Relaxed structures from a DFT study of Ta at the Σ11 (113)[1-10] symmetric tilt grain boundary in fcc Rh

They can include metastable forms and reference structures, such as a clean host or a free molecule. Learned potentials proposed many of the starting structures, and made any amorphous part.

A slab (Rh167Ta), relaxed in r2SCAN with the first 21 atoms held:
168
Lattice="9.4061 4.4566 0 0 8.9132 0 0 0 39.15" pbc="T T F"
Rh 1.341 5.662 18.885
Rh 4.028 5.662 18.885
Rh 6.716 5.662 18.885
Rh 9.403 5.662 18.885
Rh 2.685 10.119 18.885
Rh 5.372 10.119 18.885
Rh 8.059 10.119 18.885
Rh 1.341 3.236 20.149
Rh 4.028 3.236 20.149
Rh 6.716 3.236 20.149
Rh 2.685 7.693 20.149
Rh 5.372 7.693 20.149
Rh 8.059 7.693 20.149
Rh 9.403 12.149 20.149
Rh 1.341 5.663 21.413
Rh 4.028 5.664 21.413
Rh 6.716 5.664 21.413
Rh 9.403 5.664 21.413
Rh 2.685 10.12 21.413
Rh 5.372 10.12 21.413
Rh 8.059 10.12 21.413
Rh 1.336 5.698 6.476
Rh 4.024 5.698 6.476
Rh 6.711 5.698 6.476
Rh 9.399 5.698 6.476
Rh 2.68 10.154 6.476
Rh 5.367 10.154 6.476
Rh 8.055 10.154 6.476
Rh 1.338 3.253 7.439
Rh 4.025 3.253 7.439
Rh 6.713 3.253 7.439
Rh 2.682 7.709 7.439
Rh 5.369 7.709 7.439
Rh 8.056 7.709 7.439
Rh 9.4 12.166 7.439
Rh 1.337 0.788 8.645
Rh 2.681 5.244 8.645
Rh 5.368 5.244 8.645
Rh 8.056 5.244 8.645
Rh 4.025 9.701 8.645
Rh 6.712 9.701 8.645
Rh 9.4 9.701 8.645
Rh 2.681 2.833 9.774
Rh 5.368 2.833 9.775
Rh 1.337 7.289 9.775
Rh 4.025 7.289 9.775
Rh 6.712 7.289 9.775
Rh 9.399 7.289 9.775
Rh 8.056 11.746 9.775
Rh 1.338 4.862 10.911
Rh 4.026 4.862 10.911
Rh 6.713 4.862 10.911
Rh 9.4 4.862 10.911
Rh 2.682 9.318 10.911
Rh 5.369 9.318 10.911
Rh 8.057 9.318 10.911
Rh 1.337 2.431 12.051
Rh 4.024 2.431 12.051
Rh 2.681 6.887 12.051
Rh 5.368 6.887 12.051
Rh 8.056 6.887 12.051
Rh 6.712 11.344 12.051
Rh 9.399 11.344 12.051
Rh 2.681 4.456 13.216
Rh 5.368 4.456 13.216
Rh 8.056 4.456 13.216
Rh 1.337 8.913 13.216
Rh 4.025 8.913 13.216
Rh 6.712 8.913 13.216
Rh 9.4 8.913 13.216
Rh 2.681 2.024 14.35
Rh 1.337 6.481 14.35
Rh 4.025 6.481 14.35
Rh 6.712 6.481 14.35
Rh 9.4 6.481 14.35
Rh 5.369 10.938 14.35
Rh 8.056 10.938 14.35
Rh 1.338 4.047 15.503
Rh 4.026 4.047 15.503
Rh 6.713 4.047 15.503
Rh 2.682 8.504 15.503
Rh 5.37 8.504 15.503
Rh 8.057 8.504 15.503
Rh 9.401 12.96 15.503
Rh 1.339 1.622 16.642
Rh 2.683 6.079 16.641
Rh 5.37 6.079 16.641
Rh 8.058 6.079 16.641
Rh 4.027 10.536 16.641
Rh 6.714 10.536 16.641
Rh 9.401 10.536 16.642
Rh 2.683 3.643 17.821
Rh 5.37 3.644 17.82
Rh 1.34 8.1 17.821
Rh 4.027 8.1 17.821
Rh 6.714 8.1 17.821
Rh 9.402 8.1 17.821
Rh 8.058 12.557 17.821
Rh 2.684 3.647 22.471
Rh 5.371 3.647 22.471
Rh 1.341 8.103 22.472
Rh 4.028 8.103 22.472
Rh 6.715 8.103 22.472
Rh 9.403 8.104 22.471
Rh 8.06 12.56 22.471
Rh 1.343 1.63 23.652
Rh 2.685 6.086 23.654
Rh 5.373 6.086 23.653
Rh 8.062 6.086 23.654
Rh 4.028 10.543 23.652
Rh 6.715 10.543 23.654
Rh 9.404 10.543 23.653
Rh 1.342 4.056 24.795
Rh 4.03 4.056 24.795
Rh 6.718 4.06 24.796
Rh 0.001 8.513 24.794
Rh 2.686 8.515 24.799
Rh 5.371 8.514 24.795
Rh 8.06 8.516 24.796
Rh 2.686 2.039 25.938
Rh 1.341 6.489 25.932
Rh 4.031 6.489 25.933
Rh 6.717 6.49 25.935
Rh 9.393 6.489 25.914
Rh 5.385 10.946 25.914
Rh 8.061 10.946 25.935
Rh 0 4.469 27.097
Rh 2.687 4.465 27.096
Rh 5.374 4.469 27.098
Rh 8.061 4.474 27.098
Rh 1.348 8.929 27.097
Rh 4.027 8.929 27.098
Rh 6.719 8.931 27.098
Rh 1.343 2.445 28.237
Rh 4.033 2.445 28.237
Rh 2.688 6.874 28.225
Rh 5.382 6.924 28.226
Rh 8.063 6.907 28.244
Rh 6.72 11.363 28.244
Rh 9.4 11.38 28.225
Rh 0.011 0.423 29.373
Rh 1.351 4.863 29.383
Rh 4.026 4.863 29.382
Rh 6.721 4.876 29.371
Rh 2.688 9.349 29.392
Rh 5.365 9.337 29.374
Rh 8.062 9.333 29.371
Rh 0.008 2.828 30.511
Rh 5.369 2.829 30.512
Rh 1.355 7.287 30.503
Rh 4.022 7.287 30.503
Rh 6.683 7.283 30.503
Rh 8.101 11.739 30.504
Ta 2.689 2.855 30.569
Rh 1.34 0.828 31.732
Rh 0.003 5.277 31.709
Rh 2.689 5.309 31.726
Rh 5.377 5.278 31.709
Rh 8.072 5.281 31.701
Rh 4.038 9.74 31.732
Rh 6.714 9.737 31.7
Rh 1.332 3.284 32.712
Rh 4.045 3.284 32.712
Rh 6.744 3.263 32.665
Rh 0 7.7 32.687
Rh 5.377 7.7 32.688
Rh 8.039 7.719 32.666
Rh 2.688 7.764 32.693

A slab (Rh167Ta), relaxed in r2SCAN with the first 21 atoms held:
168
Lattice="9.4061 4.4566 0 0 8.9132 0 0 0 39.15" pbc="T T F"
Rh 1.341 5.662 18.885
Rh 4.028 5.662 18.885
Rh 6.716 5.662 18.885
Rh 9.403 5.662 18.885
Rh 2.685 10.119 18.885
Rh 5.372 10.119 18.885
Rh 8.059 10.119 18.885
Rh 1.341 3.236 20.149
Rh 4.028 3.236 20.149
Rh 6.716 3.236 20.149
Rh 2.685 7.693 20.149
Rh 5.372 7.693 20.149
Rh 8.059 7.693 20.149
Rh 9.403 12.149 20.149
Rh 1.341 5.663 21.413
Rh 4.028 5.664 21.413
Rh 6.716 5.664 21.413
Rh 9.403 5.664 21.413
Rh 2.685 10.12 21.413
Rh 5.372 10.12 21.413
Rh 8.059 10.12 21.413
Rh 1.338 5.629 6.408
Rh 9.399 5.709 6.415
Rh 2.687 10.166 6.415
Rh 4.01 5.686 6.461
Rh 6.694 5.714 6.469
Rh 8.074 10.142 6.461
Rh 5.391 10.171 6.469
Ta 1.34 3.24 7.386
Rh 4.03 3.247 7.444
Rh 6.76 3.25 7.44
Rh 5.327 7.706 7.439
Rh 8.056 7.703 7.444
Rh 0.004 7.694 7.489
Rh 2.676 7.693 7.488
Rh 1.34 0.786 8.624
Rh 5.374 5.247 8.638
Rh 2.684 5.256 8.643
Rh 8.071 5.256 8.622
Rh 4.015 9.713 8.622
Rh 6.711 9.704 8.638
Rh 9.402 9.713 8.643
Rh 0.009 2.845 9.745
Rh 2.671 2.844 9.746
Rh 5.365 2.832 9.78
Rh 1.34 7.288 9.798
Rh 4.037 7.308 9.789
Rh 6.721 7.289 9.78
Rh 8.049 11.764 9.79
Rh 1.34 4.869 10.904
Rh 4.028 4.861 10.91
Rh 6.715 4.866 10.907
Rh 9.401 4.875 10.91
Rh 2.686 9.331 10.91
Rh 5.373 9.322 10.907
Rh 8.06 9.317 10.91
Rh 1.34 2.44 12.038
Rh 4.044 2.43 12.076
Rh 2.687 6.889 12.055
Rh 5.369 6.888 12.057
Rh 8.041 6.887 12.076
Rh 6.716 11.345 12.057
Rh 9.399 11.345 12.054
Rh 2.684 4.456 13.213
Rh 5.373 4.459 13.216
Rh 8.061 4.458 13.217
Rh 1.34 8.918 13.211
Rh 4.024 8.915 13.217
Rh 6.712 8.916 13.216
Rh 9.401 8.912 13.213
Rh 2.68 2.026 14.35
Rh 9.404 6.483 14.35
Rh 1.339 6.482 14.352
Rh 4.027 6.482 14.353
Rh 6.715 6.482 14.357
Rh 5.37 10.939 14.357
Rh 8.058 10.938 14.354
Rh 1.34 4.048 15.503
Rh 4.027 4.048 15.505
Rh 6.717 4.048 15.506
Rh 2.682 8.505 15.504
Rh 5.369 8.505 15.507
Rh 8.059 8.505 15.505
Rh 9.404 12.962 15.504
Rh 1.34 1.624 16.643
Rh 2.685 6.08 16.641
Rh 5.375 6.081 16.639
Rh 8.06 6.08 16.643
Rh 4.026 10.537 16.643
Rh 6.711 10.538 16.639
Rh 9.401 10.537 16.641
Rh 2.683 3.645 17.822
Rh 5.37 3.645 17.822
Rh 1.34 8.1 17.82
Rh 4.027 8.099 17.822
Rh 6.716 8.102 17.822
Rh 9.403 8.102 17.822
Rh 8.059 12.556 17.822
Rh 2.683 3.645 22.473
Rh 5.371 3.646 22.473
Rh 1.34 8.102 22.473
Rh 4.027 8.102 22.473
Rh 6.715 8.102 22.473
Rh 9.402 8.102 22.473
Rh 8.058 12.559 22.473
Rh 1.34 1.626 23.655
Rh 2.683 6.083 23.655
Rh 5.371 6.083 23.655
Rh 8.058 6.083 23.656
Rh 4.027 10.54 23.656
Rh 6.715 10.539 23.655
Rh 9.402 10.539 23.655
Rh 1.34 4.053 24.797
Rh 4.027 4.053 24.797
Rh 6.715 4.053 24.797
Rh 2.683 8.509 24.797
Rh 5.371 8.509 24.797
Rh 8.059 8.509 24.797
Rh 9.402 12.966 24.797
Rh 2.683 2.029 25.935
Rh 1.339 6.485 25.935
Rh 4.027 6.485 25.935
Rh 6.714 6.485 25.935
Rh 9.402 6.485 25.935
Rh 5.37 10.942 25.935
Rh 8.058 10.942 25.935
Rh 2.683 4.461 27.096
Rh 5.371 4.461 27.096
Rh 8.058 4.461 27.096
Rh 1.339 8.918 27.096
Rh 4.027 8.918 27.096
Rh 6.714 8.917 27.096
Rh 9.402 8.918 27.096
Rh 1.34 2.436 28.24
Rh 4.028 2.436 28.24
Rh 2.684 6.893 28.24
Rh 5.372 6.893 28.24
Rh 8.059 6.893 28.24
Rh 6.715 11.349 28.24
Rh 9.403 11.349 28.24
Rh 1.34 4.864 29.371
Rh 4.028 4.864 29.371
Rh 6.715 4.864 29.371
Rh 9.402 4.864 29.371
Rh 2.684 9.321 29.371
Rh 5.372 9.321 29.371
Rh 8.059 9.321 29.371
Rh 2.684 2.82 30.505
Rh 5.371 2.82 30.505
Rh 1.34 7.276 30.504
Rh 4.028 7.276 30.505
Rh 6.715 7.276 30.504
Rh 9.402 7.276 30.505
Rh 8.059 11.733 30.504
Rh 1.341 0.827 31.709
Rh 2.685 5.283 31.709
Rh 5.372 5.283 31.709
Rh 8.06 5.283 31.709
Rh 4.029 9.74 31.709
Rh 6.716 9.74 31.709
Rh 9.403 9.74 31.709
Rh 1.339 3.273 32.673
Rh 4.027 3.273 32.673
Rh 6.714 3.273 32.673
Rh 2.683 7.73 32.673
Rh 5.371 7.73 32.673
Rh 8.058 7.73 32.673
Rh 9.402 12.186 32.673
